Relaxed structures from a DFT study of interstitial P in InP (F-43m)

They can include metastable forms and reference structures, such as a clean host or a free molecule. Learned potentials proposed many of the starting structures, and made any amorphous part.

A periodic cell (In128P129, charge +1), relaxed in HSE06:
257
Lattice="-11.8044 11.8044 11.8044 11.8044 -11.8044 11.8044 11.8044 11.8044 -11.8044" pbc="T T T"
In 11.774 8.934 -8.934
P 13.261 7.424 -7.425
P 10.305 10.362 -7.403
In 5.907 5.904 -5.905
In 11.816 5.932 -5.932
In 14.754 8.845 -5.91
In 8.851 8.859 -5.917
In 11.803 11.796 -5.912
In 8.846 14.748 -5.902
P 7.408 4.443 -4.444
P 13.27 4.445 -4.445
P 19.164 4.423 -4.423
P 4.43 7.376 -4.427
P 10.337 7.395 -4.447
P 16.229 7.378 -4.428
P 7.371 10.328 -4.434
P 10.328 13.272 -4.44
In 5.963 2.961 -2.961
In 11.804 2.965 -2.965
In 17.622 2.983 -2.983
In 8.874 5.919 -2.962
In 14.732 5.92 -2.96
In 5.905 8.853 -2.95
In 11.802 8.867 -2.962
In 8.847 11.803 -2.96
In 5.901 14.754 -2.952
In 2.962 5.904 -2.948
In 2.933 11.8 -2.924
In 2.954 17.725 -2.942
P 1.726 1.601 -1.601
P 7.418 1.48 -1.48
P 13.265 1.481 -1.482
P 19.055 1.497 -1.497
P 10.34 4.442 -1.482
P 16.188 4.447 -1.473
P 4.52 4.483 -1.5
P 1.483 7.364 -1.467
P 7.41 7.403 -1.483
P 13.27 7.396 -1.479
P 4.429 10.324 -1.471
P 10.331 10.339 -1.483
P 1.472 13.288 -1.457
P 7.377 13.275 -1.479
P 4.434 16.239 -1.474
P 1.493 19.219 -1.438
In 20.512 3.008 -0.082
In 5.965 -0.001 0.001
In 11.802 0 0
In 17.634 -0.01 0.01
In 3.109 3.044 0.014
In 8.882 2.963 0.003
In 14.724 2.962 0.002
In 0.001 5.893 -0.003
In 5.962 5.942 0.012
In 11.803 5.92 0.001
In 17.666 5.921 -0.001
In 2.962 8.845 0.005
In 8.868 8.873 0.005
In 0.006 11.804 0.011
In 5.903 11.803 0.002
In 11.811 11.793 0
In 8.881 14.72 -0.004
In 2.959 14.764 0.003
In -0.002 17.716 0.008
In 1.05 -0.054 0.054
P 22.343 -0.587 0.587
P 21.85 1.423 1.414
P 1.486 4.391 1.445
P 7.417 -1.482 1.482
P 13.267 -1.481 1.481
P 19.088 -1.491 1.491
P 4.507 1.491 1.484
P 10.344 1.487 1.488
P 16.188 1.483 1.484
P 7.419 4.447 1.483
P 13.266 4.444 1.486
P 19.126 4.443 1.483
P 4.435 7.366 1.48
P 10.337 7.396 1.484
P 16.209 7.39 1.486
P 1.48 10.319 1.471
P 7.376 10.328 1.482
P 4.428 13.281 1.475
P 10.34 13.255 1.486
P 1.481 16.245 1.472
P 1.938 -1.676 1.676
In 0.007 2.844 2.848
In 2.955 5.882 2.945
In 0.002 8.842 2.936
In 2.944 11.806 2.94
In -0.003 14.766 2.937
In 5.965 -2.966 2.966
In 11.805 -2.962 2.962
In 17.637 -2.97 2.97
In 8.88 0.003 2.963
In 14.725 0.002 2.965
In 5.966 2.974 2.97
In 11.801 2.975 2.976
In 17.652 2.962 2.958
In 8.877 5.923 2.971
In 14.733 5.92 2.966
In 5.903 8.85 2.959
In 11.806 8.868 2.962
In 8.847 11.801 2.961
In 5.901 14.752 2.954
In 2.95 17.714 2.959
In 3.181 0.026 3.096
In 20.472 -0.011 3.055
P -1.471 4.337 4.347
P 7.415 -4.446 4.446
P 13.271 -4.443 4.443
P 19.17 -4.417 4.417
P 10.341 -1.48 4.441
P 16.19 -1.477 4.446
P 1.493 1.437 4.39
P 7.415 1.48 4.445
P 13.266 1.486 4.446
P 4.439 4.418 4.42
P 16.203 4.444 4.441
P -4.42 7.361 4.42
P 1.466 7.351 4.404
P 7.385 7.385 4.443
P -1.468 10.32 4.408
P 4.404 10.318 4.414
P 10.326 10.334 4.444
P -4.395 13.288 4.401
P 1.465 13.283 4.408
P 7.368 13.274 4.435
P 4.424 16.232 4.426
P -1.468 16.251 4.409
P 4.559 -1.511 4.528
P 19.075 1.509 4.5
P 10.345 4.466 4.468
P 13.27 7.4 4.453
In -0.005 5.842 5.847
In 5.899 -5.9 5.9
In 11.811 -5.923 5.923
In 8.877 -2.96 5.919
In 14.734 -2.961 5.921
In 11.804 0 5.922
In 2.954 2.941 5.883
In 8.876 2.963 5.919
In 14.736 2.965 5.919
In -5.902 5.9 5.902
In 5.902 5.902 5.904
In -2.928 8.833 5.881
In 2.929 8.838 5.884
In 8.851 8.866 5.923
In -5.842 11.792 5.862
In -0.001 11.803 5.884
In 5.862 11.805 5.883
In -2.93 14.766 5.885
In 2.928 14.764 5.884
In 8.837 14.761 5.902
In 5.988 0.009 5.972
In 17.64 -0.011 5.951
In 11.8 5.957 5.962
P -1.459 7.336 7.338
P -7.285 13.304 7.321
P 13.29 -7.403 7.403
P 10.341 -4.442 7.395
P 1.481 -1.472 7.364
P 7.429 -1.491 7.425
P 13.271 -1.481 7.399
P 4.434 1.474 7.37
P 10.338 1.481 7.399
P 16.192 1.485 7.409
P -4.424 4.425 7.375
P 1.469 4.401 7.355
P 7.38 4.429 7.379
P 13.273 4.449 7.403
P -7.366 7.384 7.386
P 4.398 7.363 7.36
P -4.385 10.321 7.357
P 1.461 10.318 7.36
P 7.322 10.321 7.361
P -1.465 13.286 7.362
P 4.384 13.277 7.357
P 10.31 13.273 7.385
P 10.333 7.457 7.467
In 8.837 -5.902 8.848
In 2.959 -0.003 8.845
In 0.003 2.933 8.845
In -2.928 5.885 8.841
In 2.932 5.885 8.84
In -5.839 8.835 8.83
In -0.003 8.828 8.829
In 5.848 8.846 8.842
In -8.696 11.79 8.76
In -2.922 11.801 8.841
In 2.92 11.802 8.842
In 8.708 11.886 8.796
In 11.764 -8.857 8.856
In 5.901 -2.954 8.856
In 11.805 -2.96 8.872
In 8.881 0.004 8.889
In 5.901 2.952 8.854
In 11.807 2.959 8.871
In 8.846 5.902 8.861
In 11.811 8.956 8.96
P 10.31 -7.385 10.335
P 7.368 -4.435 10.335
P 4.428 -1.475 10.327
P 1.472 1.457 10.321
P 7.377 1.479 10.333
P -1.467 4.406 10.323
P 4.388 4.395 10.319
P 10.328 4.439 10.336
P 7.27 7.304 10.295
P -4.39 7.359 10.325
P 1.462 7.359 10.319
P -7.298 10.32 10.313
P -1.461 10.317 10.317
P 4.383 10.32 10.321
P 10.34 -1.486 10.354
P 10.046 10.391 10.38
In 8.847 -2.961 11.807
In 2.944 -2.941 11.803
In 5.903 -0.002 11.806
In 2.933 2.924 11.808
In 8.847 2.959 11.806
In -5.817 5.832 11.795
In 0 5.882 11.804
In 5.836 5.853 11.815
In -8.623 8.709 11.778
In 8.667 8.749 11.815
In -2.924 8.842 11.801
In 2.921 8.839 11.802
P 10.305 7.403 13.247
P 10.326 -4.445 13.274
P 1.48 -1.472 13.289
P 7.376 -1.482 13.281
P 4.429 1.471 13.285
P 10.331 1.483 13.269
P -4.375 4.379 13.295
P 1.467 4.405 13.285
P 7.371 4.434 13.28
P -7.246 7.276 13.315
P -1.463 7.364 13.284
P 4.386 7.358 13.282
In 8.851 -5.923 14.742
In 8.868 -0.005 14.736
In 8.851 5.917 14.749
In 5.903 -2.959 14.758
In 2.962 -0.005 14.764
In 0 2.932 14.764
In 5.905 2.95 14.755
In -2.927 5.886 14.764
In 2.929 5.883 14.765
P 4.435 -1.48 16.243
P 1.483 1.467 16.244
P -1.464 4.409 16.247
P 4.43 4.426 16.232
In 2.955 -2.945 17.727
In 0.001 0.003 17.716
In 2.962 2.948 17.705
P 1.486 -1.446 19.217

A periodic cell (In128P129, net moment 1 μB), relaxed in r2SCAN:
257
Lattice="-11.8135 11.8135 11.8135 11.8135 -11.8135 11.8135 11.8135 11.8135 -11.8135" pbc="T T T"
In 11.837 8.858 -8.835
In 8.878 11.822 -8.835
P 13.303 7.375 -7.369
P 10.345 10.329 -7.372
In 8.857 8.852 -5.908
In 11.813 11.809 -5.901
In 8.843 14.761 -5.903
P 7.373 4.438 -4.431
P 10.336 7.379 -4.431
P 16.238 7.379 -4.432
P 7.362 10.314 -4.437
P 10.281 13.24 -4.438
P 7.376 16.244 -4.425
In 5.906 2.953 -2.955
In 2.956 5.911 -2.953
In 8.859 5.904 -2.954
In 14.763 5.9 -2.959
In 5.895 8.846 -2.951
In 11.81 8.858 -2.955
In 2.954 11.805 -2.954
In 5.902 14.761 -2.952
In 2.954 17.716 -2.952
In 17.726 2.949 -2.947
In 8.823 11.779 -2.948
P 19.221 1.503 -1.46
P 4.43 4.431 -1.477
P 10.34 4.427 -1.483
P 16.238 4.424 -1.481
P 1.476 7.387 -1.478
P 7.381 7.379 -1.476
P 13.293 7.382 -1.485
P 4.426 10.329 -1.474
P 10.331 10.331 -1.476
P 1.481 13.286 -1.479
P 7.37 13.279 -1.472
P 4.428 16.238 -1.474
P 1.48 19.193 -1.474
In 0.016 0.01 0.009
In 8.866 2.948 -0.009
In 14.758 2.949 -0.007
In 2.952 2.952 -0.007
In 5.909 5.901 0.002
In 11.819 5.905 -0.011
In 17.711 5.904 -0.007
In 2.947 8.859 0.005
In 8.856 8.856 0
In 5.898 11.804 0.006
In 11.808 11.807 0.004
In 2.954 14.759 0.003
In 8.841 14.757 0.009
In 0.01 17.717 0.005
In 5.904 17.716 0.003
In 17.761 0.131 0.131
P 4.42 1.439 1.439
P 19.222 -1.459 1.504
P -1.475 1.479 1.479
P 10.339 1.471 1.471
P 1.468 4.423 1.465
P 7.391 4.422 1.47
P 13.288 4.431 1.471
P 19.187 4.435 1.475
P 4.425 7.375 1.477
P 10.35 7.386 1.462
P 1.465 10.339 1.472
P 7.379 10.329 1.481
P 4.424 13.279 1.484
P 10.33 13.285 1.479
P 1.482 16.238 1.48
P 7.37 16.235 1.486
P -1.439 19.186 1.515
P 4.43 19.193 1.48
P 1.48 22.144 1.479
P 16.223 1.551 1.552
In 17.726 -2.947 2.949
In 8.866 -0.008 2.949
In 14.758 -0.007 2.95
In 5.912 2.894 2.893
In 11.818 2.946 2.946
In 2.95 5.889 2.945
In 8.888 5.899 2.93
In 14.766 5.907 2.947
In -0.089 8.873 2.876
In 11.82 8.86 2.947
In -0.003 14.765 2.95
In 5.905 -2.954 2.953
In 2.952 -0.006 2.952
In -0.003 2.953 2.953
In 17.72 3 2.999
In 5.903 8.845 2.951
In 2.946 11.805 2.961
In 8.855 11.809 2.955
In 5.9 14.754 2.962
In 2.957 17.714 2.958
P 1.346 7.354 4.311
P 7.372 -4.431 4.438
P 4.43 -1.477 4.43
P 10.339 -1.482 4.428
P 16.238 -1.481 4.424
P 1.469 1.466 4.423
P 7.391 1.471 4.421
P 13.287 1.472 4.431
P 19.187 1.476 4.435
P -1.507 4.416 4.415
P 4.441 4.352 4.351
P 10.347 4.425 4.424
P 7.432 7.395 4.407
P 13.293 7.385 4.425
P -1.499 10.349 4.416
P 4.428 10.315 4.442
P 10.351 10.342 4.421
P 1.467 13.286 4.43
P 7.373 13.272 4.438
P -1.481 16.24 4.427
P 4.427 16.233 4.436
P 16.233 4.459 4.458
In 2.762 8.892 5.748
In 6.035 5.778 5.773
In 2.957 -2.952 5.911
In 8.858 -2.954 5.904
In 14.763 -2.959 5.9
In 5.909 0.002 5.9
In 11.818 -0.01 5.905
In 17.711 -0.007 5.904
In 2.951 2.946 5.889
In 8.886 2.933 5.899
In 14.766 2.947 5.907
In -5.907 5.923 5.922
In -0.041 5.893 5.892
In 11.827 5.899 5.899
In -2.958 8.865 5.901
In 8.9 8.86 5.91
In -0.041 11.837 5.906
In 5.898 11.799 5.934
In -2.971 14.778 5.902
In 2.948 14.755 5.909
In 8.854 14.762 5.901
In -0.003 17.714 5.907
In 5.9 17.714 5.91
P 3.974 6.799 6.794
P 13.302 -7.37 7.375
P 10.335 -4.43 7.379
P 16.238 -4.432 7.378
P 1.477 -1.477 7.386
P 7.381 -1.475 7.379
P 13.292 -1.484 7.382
P 4.425 1.478 7.375
P 10.349 1.464 7.385
P 16.241 1.471 7.384
P 1.347 4.313 7.354
P 7.429 4.412 7.394
P 13.293 4.425 7.384
P -7.391 7.39 7.389
P -1.488 7.381 7.381
P 10.366 7.384 7.383
P -4.434 10.338 7.38
P 1.438 10.366 7.367
P 7.487 10.404 7.378
P -1.504 13.309 7.384
P 4.429 13.284 7.393
P 1.473 16.235 7.382
P 7.381 16.238 7.38
P 4.019 8.3 8.306
In 5.895 -2.951 8.846
In 5.903 2.954 8.843
In 11.835 -8.837 8.858
In 8.857 -5.908 8.851
In 11.809 -2.954 8.858
In 2.947 0.005 8.859
In 8.855 0.002 8.856
In -0.089 2.879 8.873
In 11.82 2.947 8.859
In 2.763 5.752 8.89
In -2.958 5.902 8.865
In 8.902 5.91 8.86
In -5.906 8.857 8.857
In 0.001 8.852 8.852
In 11.828 8.868 8.868
In -8.858 11.816 8.855
In -2.956 11.81 8.859
In 2.991 11.776 8.876
In 8.925 11.875 8.879
In 0.001 14.758 8.86
In 6.198 9.096 9.106
P 10.344 -7.372 10.328
P 7.361 -4.437 10.313
P 4.426 -1.473 10.329
P 10.331 -1.475 10.331
P 1.465 1.473 10.338
P 7.378 1.483 10.328
P -1.5 4.417 10.349
P 4.429 4.445 10.313
P 10.351 4.421 10.342
P -4.435 7.38 10.338
P -7.389 10.326 10.325
P -1.478 10.331 10.331
P 10.359 10.348 10.347
P -4.431 13.287 10.333
P 1.481 13.274 10.325
P 1.438 7.368 10.367
P 7.495 7.376 10.413
P 4.506 10.495 10.495
In 8.878 -8.836 11.821
In 11.812 -5.901 11.807
In 2.954 -2.953 11.805
In 8.823 -2.947 11.778
In 5.898 0.007 11.803
In 11.808 0.004 11.806
In 2.946 2.963 11.803
In 8.855 2.955 11.809
In -0.043 5.907 11.838
In 5.9 5.933 11.801
In -8.857 8.856 11.816
In -2.957 8.859 11.81
In 2.99 8.877 11.779
In -5.905 11.792 11.792
In 0.002 11.808 11.807
In 8.931 8.882 11.88
P 10.28 -4.438 13.238
P 4.427 -4.429 13.284
P 1.481 -1.478 13.285
P 7.37 -1.471 13.278
P 4.423 1.486 13.278
P 10.33 1.479 13.285
P 1.466 4.431 13.286
P 7.373 4.437 13.274
P -1.505 7.385 13.31
P 4.429 7.393 13.284
P -4.432 10.334 13.288
P 1.48 10.325 13.275
In 8.843 -5.903 14.76
In 5.902 -2.951 14.761
In 2.954 0.005 14.758
In 8.841 0.009 14.756
In -0.003 2.95 14.764
In 5.9 2.962 14.755
In -2.972 5.902 14.779
In 2.948 5.91 14.754
In 8.854 5.901 14.763
In 0 8.86 14.759
P 7.376 -4.425 16.243
P 4.428 -1.473 16.237
P 1.481 1.48 16.238
P 7.371 1.486 16.236
P -1.482 4.426 16.241
P 4.426 4.436 16.233
P 1.473 7.382 16.236
P 7.381 7.381 16.238
In 2.954 -2.951 17.715
In 0.009 0.005 17.716
In 5.904 0.002 17.716
In 2.957 2.958 17.714
In -0.004 5.907 17.714
In 5.9 5.91 17.714
P 1.48 -1.474 19.193
P -1.442 1.512 19.186
P 4.43 1.48 19.193
P 1.48 1.48 22.143

A periodic cell (In128P129, net moment 1 μB), relaxed in HSE06:
257
Lattice="-11.8044 11.8044 11.8044 11.8044 -11.8044 11.8044 11.8044 11.8044 -11.8044" pbc="T T T"
P 13.279 10.326 -10.327
In 11.809 8.853 -8.847
In 8.86 11.807 -8.849
P 13.283 7.378 -7.374
P 10.333 10.33 -7.375
P 7.379 13.281 -7.377
In 11.803 5.903 -5.904
In 17.697 5.898 -5.891
In 8.854 8.855 -5.904
In 5.904 11.803 -5.903
P 7.358 4.447 -4.422
P 19.182 4.424 -4.424
P 4.423 7.378 -4.424
P 10.329 7.381 -4.429
P 7.37 10.321 -4.427
P 4.429 13.275 -4.425
P 10.307 13.262 -4.43
P 7.376 16.228 -4.426
In 5.895 2.956 -2.951
In 8.852 5.909 -2.953
In 14.761 5.9 -2.957
In 11.803 8.858 -2.954
In 17.711 2.948 -2.947
In 2.949 5.905 -2.947
In 5.898 8.849 -2.948
In 2.957 11.798 -2.947
In 8.84 11.793 -2.949
In 5.902 14.751 -2.949
In 2.954 17.703 -2.95
P 13.273 1.486 -1.47
P 19.19 1.478 -1.47
P 4.423 4.429 -1.472
P 10.338 4.433 -1.489
P 16.234 4.426 -1.478
P 1.474 7.377 -1.47
P 7.378 7.379 -1.473
P 13.294 7.385 -1.491
P 4.425 10.321 -1.468
P 10.326 10.33 -1.474
P 1.482 13.275 -1.472
P 7.368 13.269 -1.47
P 4.427 16.226 -1.473
P 1.48 19.179 -1.474
In 0.005 0.005 0.004
In 17.71 0.049 0.049
In 8.873 2.941 -0.028
In 2.944 2.956 0.002
In 14.757 2.956 0
In 0.004 5.899 0.008
In 5.91 5.894 0.001
In 11.829 5.902 -0.026
In 2.948 8.849 0.009
In 8.849 8.857 0.001
In -0.001 11.805 0
In 5.898 11.794 0.009
In 8.837 14.745 0.007
In 2.953 14.751 0.004
In 0.008 17.706 0.004
In 5.9 17.703 0.003
P 4.409 1.399 1.399
P 7.404 4.407 1.445
P 10.367 7.386 1.437
P 13.273 -1.47 1.486
P 19.19 -1.47 1.478
P -1.471 1.48 1.479
P 10.333 1.472 1.471
P 16.224 1.506 1.506
P 1.484 4.437 1.49
P 13.286 4.432 1.471
P 4.429 7.367 1.477
P 1.468 10.327 1.477
P 7.369 10.319 1.491
P 4.423 13.272 1.483
P 10.324 13.276 1.479
P 1.481 16.231 1.477
P 7.367 16.225 1.485
P -1.465 19.179 1.483
P 4.426 19.18 1.478
In 5.945 2.818 2.818
In 17.711 -2.947 2.948
In 8.873 -0.027 2.94
In 11.822 2.939 2.939
In 8.923 5.879 2.884
In 14.761 5.905 2.947
In -0.034 8.85 2.929
In 11.816 8.855 2.944
In -0.004 14.761 2.945
In 5.895 -2.95 2.955
In 2.944 0.002 2.956
In 14.757 0 2.956
In 0.006 2.955 2.955
In 17.711 2.967 2.967
In -2.95 5.901 2.953
In 2.994 5.885 2.987
In 5.895 8.825 2.962
In 2.945 11.798 2.955
In 8.85 11.8 2.953
In 5.896 14.748 2.958
In 2.953 17.705 2.956
P 4.507 4.266 4.266
P 7.358 -4.422 4.447
P 19.182 -4.423 4.424
P 4.423 -1.472 4.428
P 10.338 -1.489 4.433
P 16.234 -1.477 4.425
P 7.404 1.445 4.407
P 1.484 1.49 4.437
P 13.286 1.471 4.431
P -1.47 4.432 4.432
P 10.353 4.413 4.413
P 16.229 4.434 4.433
P 1.449 7.394 4.401
P 7.488 7.382 4.351
P 13.285 7.379 4.422
P -1.495 10.34 4.413
P 4.426 10.319 4.444
P 10.344 10.335 4.419
P 1.465 13.284 4.422
P 7.375 13.274 4.432
P -1.48 16.236 4.423
P 4.424 16.227 4.432
In 6.204 5.655 5.656
In 11.803 -5.903 5.903
In 17.697 -5.89 5.898
In 8.853 -2.952 5.909
In 14.761 -2.957 5.899
In 2.949 -2.947 5.905
In 0.004 0.008 5.899
In 5.91 0.001 5.893
In 11.829 -0.026 5.902
In 8.924 2.883 5.879
In 14.761 2.947 5.904
In -2.95 2.953 5.9
In 2.994 2.987 5.884
In -5.899 5.902 5.901
In 0.01 5.91 5.91
In 11.821 5.893 5.892
In 8.895 8.848 5.899
In -2.953 8.856 5.895
In 2.761 9.022 5.871
In 5.9 11.805 5.915
In -0.087 11.88 5.888
In -2.986 14.789 5.894
In 2.946 14.75 5.901
In 8.851 14.753 5.905
P 4.012 6.427 6.428
P 13.283 -7.374 7.377
P 4.423 -4.423 7.378
P 10.329 -4.428 7.38
P 1.474 -1.47 7.377
P 7.378 -1.473 7.378
P 13.294 -1.491 7.384
P 10.367 1.437 7.386
P 4.429 1.478 7.367
P 7.489 4.35 7.382
P 1.449 4.401 7.393
P 13.286 4.422 7.379
P -1.483 7.378 7.378
P 10.358 7.376 7.375
P 16.227 7.369 7.369
P -4.431 10.327 7.37
P 7.419 10.342 7.364
P 1.346 10.449 7.407
P -1.529 13.33 7.384
P 4.424 13.279 7.383
P 1.477 16.231 7.372
P 3.962 7.934 7.932
In 5.898 -2.948 8.849
In 2.948 0.01 8.849
In -0.035 2.929 8.85
In 5.895 2.962 8.825
In 8.895 5.899 8.848
In -5.901 8.835 8.835
In -2.966 11.808 8.847
In 0.001 14.76 8.846
In 11.809 -8.847 8.853
In 8.854 -5.904 8.855
In 11.803 -2.953 8.858
In 8.849 0.001 8.857
In 11.816 2.944 8.855
In -2.953 5.896 8.856
In -0.038 8.866 8.865
In 11.819 8.858 8.858
In 2.948 11.814 8.868
In 8.876 11.819 8.857
In 2.761 5.871 9.021
In 6.013 8.967 8.966
P 13.279 -10.326 10.326
P 10.333 -7.375 10.33
P 7.37 -4.427 10.32
P 4.425 -1.468 10.321
P 10.326 -1.474 10.33
P 1.468 1.478 10.326
P 7.369 1.491 10.319
P -1.495 4.414 10.34
P 4.426 4.444 10.319
P 10.344 4.42 10.335
P -4.431 7.37 10.326
P 7.418 7.364 10.341
P -7.386 10.298 10.298
P -1.503 10.341 10.341
P 10.339 10.331 10.331
P -4.435 13.278 10.321
P 1.346 7.407 10.447
P 4.433 10.395 10.394
In 8.86 -8.849 11.807
In 5.904 -5.903 11.803
In 2.957 -2.947 11.798
In 8.84 -2.949 11.793
In -0.001 0.001 11.805
In 5.898 0.009 11.794
In 2.945 2.955 11.797
In 8.85 2.954 11.8
In 5.9 5.915 11.805
In -2.966 8.847 11.808
In -8.853 8.851 11.808
In 2.948 8.869 11.813
In 8.876 8.858 11.819
In -5.9 11.757 11.756
In -0.001 11.803 11.803
In -0.087 5.888 11.879
P 7.38 -7.377 13.281
P 4.429 -4.424 13.275
P 10.307 -4.43 13.261
P 1.482 -1.472 13.275
P 7.368 -1.47 13.269
P 4.423 1.483 13.272
P 10.324 1.479 13.276
P 1.465 4.422 13.283
P 7.375 4.432 13.273
P -1.529 7.384 13.329
P 4.423 7.384 13.279
P -4.435 10.321 13.278
In 8.837 0.008 14.745
In 5.896 2.959 14.748
In 2.946 5.901 14.75
In 5.902 -2.949 14.751
In 2.953 0.005 14.751
In -0.004 2.945 14.761
In -2.986 5.895 14.788
In 8.851 5.905 14.752
In 0.001 8.846 14.76
P 7.376 -4.426 16.228
P 4.427 -1.473 16.226
P 1.481 1.478 16.231
P 7.367 1.485 16.224
P -1.48 4.423 16.235
P 4.424 4.432 16.226
P 1.478 7.373 16.231
In 2.954 -2.949 17.703
In 0.008 0.004 17.706
In 5.9 0.004 17.702
In 2.953 2.957 17.705
P 1.48 -1.473 19.179
P -1.465 1.484 19.179
P 4.426 1.479 19.179
In 2.952 0.004 20.655
